Relaxed point defects in Mg4Ta2O9 (P3c1)

Each is one defect in a periodic cell, named by the atoms that it adds and removes. Nearby atoms may have rearranged, and its site needn't be the most stable one. Unless it was free, the lattice is the bulk crystal's, which may come from another functional.

Mg in place of one O atom (Mg33O71Ta16, charge +3, atomic moments summing to 0.4 μB), loosely relaxed in r2SCAN:
120
Lattice="10.3386 0 0 5.1693 8.9535 0 0 0 13.9663" pbc="T T T"
Mg 12.91 4.465 0.11
O 6.991 6.092 0.849
O 9.269 7.466 0.846
O 4.455 1.62 0.877
O 9.599 1.62 0.877
O 6.698 3.001 0.865
O 11.846 2.994 0.891
O 4.367 4.269 0.902
O 9.52 4.271 0.887
O 12.183 6.119 0.893
O 14.447 7.504 0.859
O 6.959 8.754 0.87
O 12.127 8.773 0.857
Mg 2.597 1.488 1.508
Mg 7.752 1.483 1.595
Mg 5.132 5.96 1.568
Mg 10.339 5.953 1.573
Ta 5.196 2.962 2.116
Ta 10.302 2.964 2.117
Ta 7.728 7.395 2.058
Ta 12.923 7.491 2.098
O 3.647 6.095 3.125
O 3.321 0.074 3.161
O 8.439 0.087 3.193
O 1.003 1.606 3.241
O 6.182 1.573 3.198
O 3.433 2.776 3.159
O 8.605 2.782 3.195
O 11.035 4.543 3.158
O 5.883 4.552 3.161
O 8.77 6.049 3.165
O 6.054 7.284 3.188
O 11.21 7.259 3.165
Mg 2.624 4.52 3.743
Mg 7.745 4.458 4.015
Mg 10.4 8.908 4.006
Mg 15.481 8.951 4.028
Ta 2.649 1.345 4.483
Ta 7.739 1.486 4.622
Ta 10.317 5.95 4.569
Ta 5.185 5.968 4.574
O 4.17 4.522 5.339
O 6.861 5.798 5.448
O 12.058 5.766 5.358
O 9.629 7.499 5.434
O 1.598 0.116 5.462
O 6.756 0.086 5.471
O 9.43 1.313 5.485
O 4.249 1.354 5.479
O 7.036 3.029 5.482
O 9.367 4.556 5.453
O 4.446 7.48 5.46
Mg 5.153 2.988 6.276
Mg 10.233 2.957 6.34
Mg 7.755 7.44 6.287
Mg 12.907 7.433 6.272
Mg 2.622 4.503 6.581
Mg 7.715 4.483 6.92
Mg 5.176 8.936 6.917
Mg 10.329 8.92 6.917
O 11.246 4.268 7.834
O 8.463 6.094 7.847
O 6.225 7.501 7.847
O 8.559 8.732 7.844
O 5.856 1.631 7.855
O 11.066 1.648 7.856
O 8.809 3.044 7.872
O 3.554 3.103 7.855
O 5.926 4.283 7.867
O 13.606 6.002 7.878
O 11.394 7.46 7.863
O 13.723 8.722 7.854
Mg 2.603 1.449 8.509
Mg 7.739 1.476 8.529
Mg 10.301 5.932 8.521
Mg 5.169 5.996 8.544
Mg 12.91 4.458 8.984
Ta 10.283 2.913 9.135
Ta 5.226 2.954 9.111
Ta 7.749 7.444 9.078
Ta 12.896 7.512 9.111
O 1.879 0.105 10.128
O 7.033 0.079 10.141
O 4.137 1.591 10.131
O 9.318 1.555 10.142
O 6.887 2.794 10.141
O 1.756 2.942 10.135
O 4.299 4.515 10.14
O 9.65 4.538 10.131
O 11.997 5.921 10.133
O 6.699 6.035 10.133
O 9.49 7.241 10.134
O 4.279 7.251 10.141
Mg 7.748 4.474 10.992
Mg 5.172 8.924 10.998
Mg 10.319 8.935 10.99
Mg 2.579 4.462 11.407
Ta 2.59 1.462 11.573
Ta 7.742 1.475 11.624
Ta 5.169 5.968 11.583
Ta 10.317 5.953 11.58
O 3.563 0.081 12.409
O 8.73 0.08 12.415
O 0.879 1.338 12.385
O 6.042 1.326 12.418
O 8.469 3.024 12.42
O 6.13 4.543 12.386
O 8.629 5.799 12.41
O 5.887 7.502 12.414
O 11.066 7.496 12.384
O 3.278 2.976 12.509
O 11.279 4.591 12.509
O 3.509 5.811 12.51
Mg 7.756 7.452 13.246
Mg 5.158 2.967 13.297
Mg 10.337 2.964 13.298
Mg 12.919 7.448 13.289
Mg 7.751 4.448 13.912
Mg 5.165 8.942 13.923
Mg 10.337 8.935 13.925

Mg in place of one O atom (Mg33O71Ta16, charge +1, atomic moments summing to 0.8 μB), loosely relaxed in r2SCAN:
120
Lattice="10.3386 0 0 5.1693 8.9535 0 0 0 13.9663" pbc="T T T"
O 9.541 4.324 0.822
O 4.43 1.635 0.899
O 11.799 2.94 0.864
O 6.674 3.037 0.889
O 4.339 4.279 0.902
O 6.998 6.136 0.91
O 12.235 6.134 0.899
O 9.266 7.519 0.905
O 14.523 7.615 0.92
O 6.842 8.78 0.909
O 12.152 8.796 0.912
Mg 7.81 1.559 1.545
Mg 2.589 1.477 1.613
Mg 10.346 5.929 1.598
Mg 5.133 5.955 1.585
Mg 10.34 0.044 2.032
Ta 5.16 2.971 2.128
Ta 10.302 2.964 2.107
Ta 7.799 7.419 2.163
Ta 12.849 7.468 2.167
O 8.609 0.047 3.211
O 3.287 0.065 3.193
O 0.992 1.38 3.246
O 6.206 1.582 3.186
O 3.413 2.786 3.176
O 8.602 2.799 3.214
O 5.852 4.591 3.182
O 11.026 4.679 3.207
O 3.594 6.082 3.188
O 8.729 6.064 3.208
O 11.2 7.333 3.192
O 5.968 7.421 3.188
Mg 12.891 4.471 4.023
Mg 5.157 0.012 4.068
Mg 7.734 4.473 4.052
Mg 5.178 8.946 4.464
Ta 2.563 1.491 4.635
Ta 7.751 1.521 4.629
Ta 5.139 5.951 4.628
Ta 10.36 5.921 4.652
O 6.785 0.097 5.442
O 6.852 5.831 5.438
O 9.626 7.519 5.448
O 4.281 1.342 5.451
O 1.839 3.04 5.45
O 7.021 3.04 5.478
O 4.172 4.564 5.457
O 9.337 4.571 5.486
O 12.046 5.825 5.496
O 1.637 0.12 5.593
O 9.407 1.35 5.567
O 4.454 7.467 5.564
Mg 5.151 2.976 6.315
Mg 10.327 2.99 6.347
Mg 7.778 7.45 6.329
Mg 12.909 7.472 6.343
Mg 10.33 8.947 6.948
Mg 7.746 4.479 6.971
Mg 12.912 4.482 6.965
Mg 0 0.001 7.127
O 5.897 1.642 7.87
O 11.077 1.658 7.91
O 3.63 3.016 7.869
O 8.803 3.038 7.89
O 5.947 4.295 7.866
O 11.123 4.304 7.876
O 8.494 6.117 7.875
O 13.64 6.113 7.893
O 6.227 7.481 7.907
O 11.384 7.498 7.875
O 8.56 8.76 7.888
O 13.699 8.776 7.904
Mg 2.588 1.487 8.594
Mg 7.748 1.506 8.59
Mg 5.156 5.966 8.594
Mg 10.336 5.975 8.602
Ta 5.162 2.984 9.099
Ta 10.334 3.013 9.13
Ta 7.766 7.452 9.122
Ta 12.9 7.454 9.125
O 1.895 0.099 10.154
O 7.028 0.09 10.177
O 4.144 1.596 10.183
O 9.298 1.598 10.152
O 1.719 2.824 10.179
O 6.875 2.804 10.177
O 4.464 4.564 10.182
O 9.639 4.575 10.199
O 6.745 6.045 10.169
O 11.895 6.072 10.194
O 4.298 7.266 10.156
O 9.477 7.281 10.195
Mg 10.333 0.006 10.864
Mg 5.158 0.008 11.028
Mg 7.754 4.478 11.025
Mg 12.916 4.489 11.027
Ta 2.586 1.505 11.598
Ta 7.731 1.498 11.589
Ta 5.17 5.951 11.588
Ta 10.333 5.989 11.629
O 8.726 0.074 12.385
O 0.849 1.375 12.375
O 8.458 3.029 12.444
O 5.929 7.522 12.367
O 3.541 0.108 12.469
O 6.048 1.342 12.46
O 3.292 3.046 12.459
O 6.15 4.58 12.459
O 11.34 4.601 12.458
O 3.492 5.836 12.469
O 8.636 5.821 12.459
O 11.046 7.53 12.484
Mg 5.161 2.994 13.299
Mg 10.325 3.052 13.267
Mg 7.749 7.453 13.304
Mg 12.929 7.475 13.306
Mg 5.194 8.925 13.562
Mg 5.178 0.014 13.936
Mg 7.752 4.486 13.94
Mg 12.905 4.451 13.933

Mg in place of one O atom (Mg33O71Ta16, charge -1, atomic moments summing to 0.7 μB), loosely relaxed in r2SCAN:
120
Lattice="10.3386 0 0 5.1693 8.9535 0 0 0 13.9663" pbc="T T T"
Mg 0.026 0.011 0.111
O 4.454 1.622 0.89
O 9.596 1.637 0.936
O 6.728 2.999 0.905
O 11.869 3.027 0.91
O 4.383 4.286 0.877
O 9.551 4.292 0.897
O 7.051 6.083 0.916
O 12.208 6.083 0.902
O 9.309 7.464 0.906
O 14.458 7.494 0.926
O 12.113 8.741 0.91
O 6.986 8.751 0.929
Mg 2.596 1.495 1.58
Mg 7.751 1.459 1.616
Mg 10.361 5.948 1.628
Mg 5.184 5.965 1.596
Ta 5.188 2.987 2.08
Ta 10.341 3.001 2.127
Ta 7.79 7.434 2.135
Ta 12.913 7.432 2.137
O 3.314 0.075 3.192
O 8.447 0.085 3.172
O 1.04 1.586 3.17
O 6.198 1.579 3.195
O 3.463 2.795 3.183
O 8.621 2.819 3.201
O 5.878 4.561 3.197
O 11.044 4.564 3.22
O 3.601 6.045 3.189
O 8.791 6.054 3.226
O 6.037 7.262 3.163
O 11.207 7.27 3.214
Mg 0.007 0 3.898
Mg 2.594 4.469 4.04
Mg 10.347 8.952 4.049
Mg 7.766 4.481 4.068
Ta 2.61 1.493 4.605
Ta 7.74 1.507 4.605
Ta 5.192 5.96 4.609
Ta 10.345 5.981 4.663
O 1.633 0.07 5.41
O 9.478 1.352 5.389
O 4.431 7.527 5.397
O 6.797 0.106 5.482
O 4.301 1.359 5.458
O 1.869 3.021 5.476
O 7.051 3.047 5.458
O 4.193 4.584 5.459
O 9.364 4.587 5.498
O 6.863 5.85 5.479
O 12.052 5.822 5.495
O 9.644 7.527 5.492
Mg 5.198 3.017 6.337
Mg 10.32 2.976 6.311
Mg 12.948 7.477 6.342
Mg 7.773 7.477 6.505
Mg 0.014 0 6.615
Mg 5.166 0.031 6.965
Mg 2.614 4.513 6.953
Mg 7.774 4.555 7.024
O 5.924 1.67 7.847
O 11.003 1.588 7.856
O 8.818 3.028 7.866
O 3.657 3.068 7.862
O 5.983 4.327 7.852
O 11.136 4.328 7.877
O 8.422 6.191 7.92
O 13.709 6.154 7.891
O 11.431 7.527 7.877
O 6.136 7.694 7.941
O 8.575 8.836 7.874
O 13.827 8.797 7.901
Mg 2.596 1.555 8.498
Mg 7.742 1.504 8.565
Mg 5.285 6.003 8.591
Mg 10.225 6.059 8.571
Mg 10.325 0.067 9.035
Ta 5.184 2.995 9.125
Ta 10.337 3.093 9.126
Ta 12.886 7.389 9.168
Ta 7.759 7.761 9.372
O 9.371 1.503 10.143
O 1.684 2.751 10.097
O 4.467 4.628 10.142
O 7.061 0.079 10.16
O 4.277 1.713 10.235
O 6.951 2.815 10.15
O 9.616 4.562 10.187
O 11.946 6.015 10.182
O 9.58 7.268 10.22
O 4.298 7.424 10.203
O 6.694 6.131 10.252
Mg 5.177 0.017 11.034
Mg 7.748 4.512 10.997
Mg 2.601 4.334 11.069
Ta 2.528 1.2 11.387
Mg 5.16 8.857 11.464
Ta 7.766 1.5 11.595
Ta 5.181 5.888 11.622
Ta 10.337 5.998 11.636
O 6.089 1.332 12.444
O 3.237 2.977 12.395
O 8.512 3.029 12.43
O 11.296 4.563 12.439
O 3.45 5.799 12.43
O 3.631 0.047 12.467
O 8.672 0.107 12.529
O 0.879 1.26 12.545
O 6.148 4.5 12.453
O 8.638 5.81 12.46
O 11.106 7.498 12.489
O 5.816 7.388 12.628
Mg 5.036 2.9 13.195
Mg 10.414 2.929 13.269
Mg 12.946 7.423 13.322
Mg 7.748 7.463 13.292
Mg 2.589 4.411 13.867
Mg 7.766 4.444 13.925
Mg 10.341 8.924 13.926

Mg in place of one Ta atom (Mg33O72Ta15, charge -3), loosely relaxed in r2SCAN:
120
Lattice="10.3386 0 0 5.1693 8.9535 0 0 0 13.9663" pbc="T T T"
Mg 0.005 0.009 0.008
Mg 2.591 4.467 0.008
Mg 7.754 4.476 0.019
Mg 10.329 8.951 0.007
O 4.42 1.64 0.886
O 9.579 1.655 0.859
O 6.693 3.005 0.854
O 11.877 3.004 0.885
O 4.4 4.307 0.859
O 9.557 4.294 0.855
O 7.012 6.129 0.855
O 12.186 6.125 0.893
O 9.285 7.466 0.859
O 14.448 7.489 0.892
O 6.967 8.782 0.887
O 12.136 8.767 0.895
Mg 7.743 1.512 1.603
Mg 10.327 5.949 1.604
Mg 5.193 5.969 1.603
Mg 2.586 1.492 1.762
Ta 5.127 2.98 2.162
Ta 10.363 2.95 2.162
Ta 7.773 7.498 2.164
Ta 12.923 7.46 2.172
O 3.293 0.027 3.141
O 0.959 1.608 3.139
O 3.498 2.841 3.139
O 8.486 0.075 3.195
O 6.21 1.583 3.162
O 8.614 2.814 3.181
O 5.884 4.562 3.182
O 11.03 4.585 3.162
O 3.576 6.042 3.194
O 8.762 6.052 3.181
O 6.02 7.259 3.161
O 11.199 7.312 3.195
Mg 7.754 4.476 4.029
Mg 0.125 0.045 4.096
Mg 5.064 0.086 4.096
Mg 2.562 4.343 4.095
Ta 7.749 1.481 4.616
Ta 5.161 5.977 4.615
Ta 10.35 5.97 4.615
Mg 2.584 1.49 4.761
O 1.5 0.023 5.515
O 6.824 0.072 5.466
O 4.398 1.288 5.516
O 9.42 1.364 5.486
O 7.04 3.037 5.465
O 1.854 3.164 5.514
O 4.224 4.588 5.484
O 9.357 4.578 5.465
O 6.864 5.813 5.465
O 12.031 5.874 5.469
O 4.403 7.482 5.466
O 9.615 7.476 5.485
Mg 5.113 2.921 6.233
Mg 10.42 2.968 6.232
Mg 7.726 7.54 6.232
Mg 12.923 7.461 6.314
Mg 0.056 0.001 6.902
Mg 5.14 0.047 6.902
Mg 2.557 4.427 6.901
Mg 7.753 4.476 6.922
O 5.938 1.624 7.927
O 11.063 1.64 7.912
O 3.645 3.029 7.91
O 8.8 3.03 7.889
O 5.977 4.293 7.888
O 11.13 4.329 7.925
O 8.483 6.104 7.891
O 13.636 6.097 7.886
O 6.193 7.475 7.926
O 11.387 7.525 7.885
O 8.553 8.758 7.91
O 13.746 8.759 7.883
Mg 2.585 1.492 8.568
Mg 7.787 1.483 8.614
Mg 5.147 5.944 8.615
Mg 10.33 6.001 8.615
Ta 5.186 2.974 9.09
Ta 10.339 3.003 9.09
Ta 7.737 7.451 9.091
Ta 12.923 7.46 9.102
O 1.88 0.083 10.186
O 7.057 0.081 10.184
O 4.157 1.584 10.185
O 9.314 1.583 10.183
O 1.717 2.807 10.186
O 6.896 2.806 10.201
O 4.47 4.57 10.184
O 9.63 4.568 10.201
O 6.736 6.053 10.2
O 11.91 6.068 10.184
O 4.297 7.277 10.184
O 9.479 7.273 10.184
Mg 10.338 0.002 11.029
Mg 2.588 4.475 11.029
Mg 7.754 4.476 11.04
Mg 10.337 8.951 11.028
Ta 2.585 1.492 11.607
Ta 7.758 1.497 11.616
Ta 5.172 5.962 11.616
Ta 10.332 5.969 11.616
O 3.56 0.089 12.445
O 0.883 1.348 12.445
O 6.054 1.333 12.447
O 3.311 3.038 12.444
O 8.476 3.041 12.445
O 6.15 4.569 12.446
O 11.326 4.575 12.448
O 8.637 5.819 12.445
O 5.882 7.52 12.448
O 8.734 0.092 12.454
O 3.467 5.82 12.454
O 11.061 7.517 12.453
Mg 5.181 2.982 13.341
Mg 10.334 2.995 13.342
Mg 7.747 7.451 13.342
Mg 12.923 7.46 13.34

Ta in place of one O atom (Mg32O71Ta17, charge +1, atomic moments summing to 1.5 μB), loosely relaxed in r2SCAN:
120
Lattice="10.3386 0 0 5.1693 8.9535 0 0 0 13.9663" pbc="T T T"
Mg 10.339 0.002 0.246
O 4.424 1.635 0.875
O 9.583 1.659 0.945
O 6.695 2.997 0.883
O 11.861 3.039 0.907
O 4.375 4.283 0.875
O 9.542 4.3 0.898
O 7.041 6.103 0.911
O 12.184 6.109 0.89
O 9.286 7.486 0.882
O 14.444 7.469 0.932
O 12.104 8.748 0.924
O 6.985 8.77 0.936
Mg 2.584 1.507 1.607
Mg 7.738 1.476 1.616
Mg 5.181 5.951 1.598
Mg 10.342 5.968 1.61
Ta 5.17 2.975 2.109
Ta 10.34 3.009 2.152
Ta 7.782 7.441 2.151
Ta 12.904 7.438 2.151
O 3.317 0.075 3.194
O 8.446 0.091 3.168
O 1.037 1.59 3.166
O 6.192 1.587 3.198
O 3.458 2.788 3.188
O 8.614 2.825 3.202
O 5.865 4.553 3.185
O 11.045 4.567 3.216
O 3.589 6.032 3.186
O 8.787 6.059 3.213
O 6.032 7.261 3.155
O 11.204 7.264 3.212
Mg 5.175 8.949 3.871
Mg 2.591 4.459 4.043
Mg 7.754 4.481 4.048
Mg 10.354 8.945 4.036
Ta 2.611 1.482 4.609
Ta 7.755 1.505 4.607
Ta 5.172 5.947 4.594
Ta 10.349 5.959 4.646
O 1.628 0.047 5.389
O 9.489 1.364 5.391
O 6.854 5.819 5.448
O 4.41 7.518 5.372
O 6.813 0.101 5.484
O 4.301 1.343 5.465
O 1.88 3.014 5.466
O 7.051 3.036 5.476
O 4.193 4.577 5.47
O 9.358 4.574 5.488
O 12.047 5.799 5.49
O 9.661 7.519 5.475
Mg 5.185 2.995 6.312
Mg 10.354 2.995 6.314
Mg 7.798 7.431 6.341
Mg 12.938 7.437 6.297
Mg 5.16 8.926 6.555
Mg 5.193 0.01 6.924
Mg 2.599 4.493 6.953
Mg 7.786 4.459 6.967
O 11.158 1.56 7.8
O 8.425 6.129 7.826
O 6.132 7.558 7.822
O 8.608 8.754 7.843
O 5.91 1.632 7.885
O 8.864 2.956 7.892
O 3.68 3.065 7.858
O 6.006 4.266 7.871
O 11.144 4.308 7.861
O 13.701 6.153 7.893
O 11.452 7.526 7.865
O 13.895 8.808 7.927
Mg 2.718 1.514 8.519
Mg 10.263 5.998 8.548
Mg 7.741 1.49 8.603
Mg 5.229 5.917 8.566
Ta 0.292 0.073 9.132
Ta 5.189 2.982 9.117
Ta 12.887 7.422 9.144
Ta 10.377 3.038 9.153
Ta 7.774 7.542 9.167
O 7.065 0.08 10.173
O 4.147 1.595 10.156
O 6.913 2.795 10.179
O 1.752 2.875 10.156
O 4.487 4.6 10.155
O 9.644 4.587 10.183
O 6.724 6.062 10.183
O 11.955 6.081 10.188
O 9.526 7.289 10.188
O 4.377 7.435 10.191
O 9.345 1.475 10.264
Mg 5.149 0.011 11.019
Mg 2.608 4.49 11.045
Mg 7.772 4.483 11.009
Ta 2.514 1.485 11.579
Ta 7.712 1.505 11.639
Ta 5.215 5.934 11.619
Ta 10.314 5.993 11.623
Mg 15.427 8.941 11.62
O 3.485 0.06 12.354
O 6.003 1.337 12.441
O 8.47 3.042 12.448
O 3.281 3.056 12.402
O 11.315 4.597 12.447
O 3.483 5.841 12.408
O 6.157 4.542 12.457
O 8.627 5.817 12.456
O 11.046 7.53 12.464
O 8.623 0.136 12.613
O 0.912 1.365 12.607
O 5.857 7.442 12.603
Mg 5.12 2.969 13.288
Mg 10.332 3.024 13.334
Mg 12.896 7.431 13.338
Mg 7.753 7.453 13.332
Mg 12.915 4.47 13.932
Mg 10.343 8.943 13.948
Mg 7.75 4.465 13.954

Ta in place of one O atom (Mg32O71Ta17, charge +3), relaxed in r2SCAN:
120
Lattice="10.3386 0 0 5.1693 8.9535 0 0 0 13.9663" pbc="T T T"
Mg 10.308 0.004 0.015
Mg 12.926 4.521 0.002
Mg 10.353 8.941 0.009
O 4.469 1.657 0.883
O 9.575 1.68 0.875
O 6.73 3.029 0.885
O 11.822 3.076 0.867
O 4.4 4.309 0.878
O 9.511 4.345 0.882
O 6.998 6.092 0.89
O 12.182 6.138 0.907
O 9.27 7.477 0.883
O 14.443 7.502 0.902
O 6.944 8.741 0.897
O 12.129 8.782 0.906
Mg 2.569 1.521 1.178
Mg 7.756 1.485 1.628
Mg 5.147 5.986 1.623
Mg 10.349 5.998 1.627
Ta 5.236 3.021 2.096
Ta 10.263 3.052 2.093
Ta 7.747 7.396 2.113
Ta 12.918 7.478 2.136
O 11.224 1.548 3.131
O 3.416 2.952 3.121
O 8.429 0.105 3.21
O 6.161 1.613 3.221
O 8.601 2.815 3.203
O 11.037 4.544 3.224
O 5.868 4.571 3.21
O 8.776 6.039 3.206
O 3.625 6.104 3.202
O 6.052 7.288 3.224
O 11.216 7.258 3.221
O 8.578 8.903 3.207
Mg 12.928 4.586 4.019
Ta 2.573 1.499 4.054
Mg 7.747 4.478 4.057
Mg 10.396 8.937 4.077
Mg 15.459 8.927 4.064
Ta 7.758 1.498 4.635
Ta 5.165 5.971 4.635
Ta 10.321 5.98 4.637
O 1.642 0.109 5.488
O 6.764 0.114 5.493
O 9.444 1.323 5.494
O 4.254 1.391 5.482
O 7.072 3.05 5.495
O 4.163 4.583 5.479
O 9.335 4.602 5.496
O 6.85 5.789 5.497
O 12.026 5.783 5.489
O 4.452 7.519 5.492
O 9.634 7.524 5.509
Mg 5.244 3.04 6.285
Mg 10.27 3.024 6.294
Mg 7.749 7.388 6.299
Mg 12.911 7.465 6.319
Ta 2.555 1.559 6.55
Mg 7.754 4.479 6.965
Mg 12.913 4.586 6.986
Mg 10.398 8.926 6.978
Mg 15.433 8.904 6.963
O 11.241 1.627 7.817
O 3.529 2.881 7.795
O 8.476 8.912 7.848
O 5.877 1.652 7.897
O 8.844 2.988 7.872
O 5.906 4.284 7.865
O 11.136 4.285 7.903
O 13.667 6.146 7.892
O 8.493 6.162 7.878
O 6.228 7.518 7.896
O 11.4 7.489 7.888
O 13.699 8.775 7.89
Mg 7.761 1.485 8.597
Mg 5.153 5.976 8.603
Mg 10.34 5.994 8.605
Mg 2.587 1.48 9.053
Ta 12.919 7.473 9.139
Ta 5.239 2.984 9.168
Ta 10.312 3.053 9.165
Ta 7.714 7.421 9.156
O 7.058 0.114 10.182
O 9.344 1.582 10.163
O 6.886 2.833 10.16
O 4.434 4.548 10.155
O 9.619 4.559 10.17
O 6.74 6.062 10.164
O 11.883 6.074 10.182
O 4.306 7.272 10.186
O 9.465 7.313 10.164
O 1.91 0.062 10.275
O 4.16 1.64 10.263
O 1.679 2.791 10.26
Mg 5.176 0.023 11.048
Mg 12.901 4.487 11.047
Mg 5.173 8.944 11.05
Mg 7.75 4.491 11.06
Ta 7.776 1.472 11.631
Ta 5.134 5.975 11.628
Ta 10.345 6.014 11.63
Ta 2.578 1.498 11.753
O 6.076 1.355 12.447
O 8.47 3.052 12.426
O 6.143 4.575 12.425
O 11.301 4.603 12.446
O 8.631 5.832 12.428
O 3.574 0.113 12.538
O 8.745 0.094 12.467
O 0.883 1.334 12.54
O 3.283 3.054 12.535
O 3.451 5.819 12.462
O 5.872 7.501 12.457
O 11.057 7.543 12.467
Mg 5.189 2.996 13.285
Mg 10.317 3.02 13.285
Mg 7.739 7.444 13.3
Mg 12.921 7.469 13.323
Mg 7.744 4.491 13.911

Ta in place of one O atom (Mg32O71Ta17, charge +5), loosely relaxed in r2SCAN:
120
Lattice="10.3386 0 0 5.1693 8.9535 0 0 0 13.9663" pbc="T T T"
Mg 12.923 4.541 0.029
Mg 10.372 8.933 0.034
Mg 15.465 8.94 0.035
Mg 2.573 1.51 0.734
O 4.477 1.648 0.898
O 9.597 1.675 0.89
O 6.742 3.028 0.897
O 11.828 3.081 0.886
O 4.394 4.292 0.894
O 9.511 4.354 0.896
O 6.995 6.085 0.898
O 12.172 6.147 0.911
O 9.264 7.483 0.891
O 14.441 7.486 0.898
O 6.932 8.736 0.92
O 12.144 8.791 0.909
Mg 7.776 1.482 1.636
Mg 5.142 5.976 1.631
Mg 10.348 6.013 1.637
Ta 5.255 3.009 2.093
Ta 10.26 3.065 2.089
Ta 7.74 7.383 2.114
Ta 12.922 7.483 2.138
O 8.428 0.104 3.214
O 6.158 1.604 3.234
O 11.194 1.559 3.217
O 8.603 2.81 3.207
O 3.418 2.979 3.186
O 11.053 4.518 3.247
O 5.862 4.557 3.222
O 8.784 6.031 3.213
O 3.648 6.123 3.2
O 11.233 7.231 3.236
O 6.065 7.277 3.243
O 8.604 8.875 3.238
Ta 2.58 1.483 3.918
Mg 12.94 4.642 3.974
Mg 7.744 4.47 4.056
Mg 10.42 8.905 4.081
Mg 15.445 8.9 4.07
Ta 7.755 1.495 4.63
Ta 5.168 5.955 4.641
Ta 10.32 5.953 4.641
O 1.71 0.088 5.449
O 6.77 0.109 5.501
O 9.445 1.306 5.5
O 4.223 1.357 5.462
O 7.072 3.034 5.513
O 4.131 4.578 5.479
O 9.318 4.589 5.508
O 12.028 5.731 5.504
O 6.844 5.764 5.512
O 4.464 7.508 5.502
O 9.663 7.498 5.525
Mg 5.225 3.037 6.264
Mg 10.126 2.997 6.342
Mg 7.773 7.346 6.272
Mg 12.917 7.457 6.309
Ta 2.6 1.447 6.598
Mg 15.42 8.879 6.943
Mg 7.718 4.482 6.966
Mg 12.926 4.646 7.018
Mg 10.448 8.914 6.956
O 0.957 1.648 7.678
O 3.417 2.868 7.696
O 8.497 8.933 7.761
O 5.836 1.666 7.906
O 8.825 2.989 7.9
O 5.86 4.286 7.861
O 11.127 4.254 7.874
O 8.49 6.164 7.884
O 13.679 6.172 7.904
O 6.247 7.541 7.903
O 11.419 7.494 7.886
O 13.709 8.784 7.901
Mg 7.751 1.475 8.589
Mg 5.146 5.991 8.607
Mg 10.353 6.014 8.578
Mg 2.569 1.52 9.077
Ta 12.926 7.49 9.146
Ta 5.289 3.003 9.203
Ta 10.269 3.116 9.216
Ta 7.699 7.377 9.181
O 1.91 0.076 10.245
O 7.072 0.146 10.18
O 9.381 1.593 10.165
O 4.152 1.66 10.24
O 1.655 2.812 10.245
O 6.911 2.864 10.16
O 4.419 4.538 10.164
O 9.588 4.596 10.164
O 6.743 6.046 10.163
O 11.865 6.086 10.177
O 4.31 7.264 10.195
O 9.458 7.353 10.162
Mg 5.193 0.046 11.044
Mg 7.747 4.505 11.109
Mg 12.885 4.506 11.055
Mg 5.176 8.933 11.053
Ta 7.791 1.47 11.649
Ta 5.114 5.975 11.648
Ta 10.353 6.051 11.642
Ta 2.58 1.497 11.72
O 6.083 1.373 12.439
O 8.481 3.058 12.43
O 6.14 4.58 12.432
O 11.29 4.619 12.438
O 8.636 5.847 12.428
O 8.759 0.099 12.475
O 3.439 5.812 12.476
O 5.876 7.5 12.452
O 11.058 7.576 12.473
O 3.553 0.149 12.583
O 0.923 1.339 12.584
O 3.261 3.023 12.577
Mg 5.196 3.004 13.29
Mg 10.319 3.036 13.288
Mg 7.734 7.432 13.311
Mg 12.925 7.474 13.337
Mg 7.747 4.493 13.927
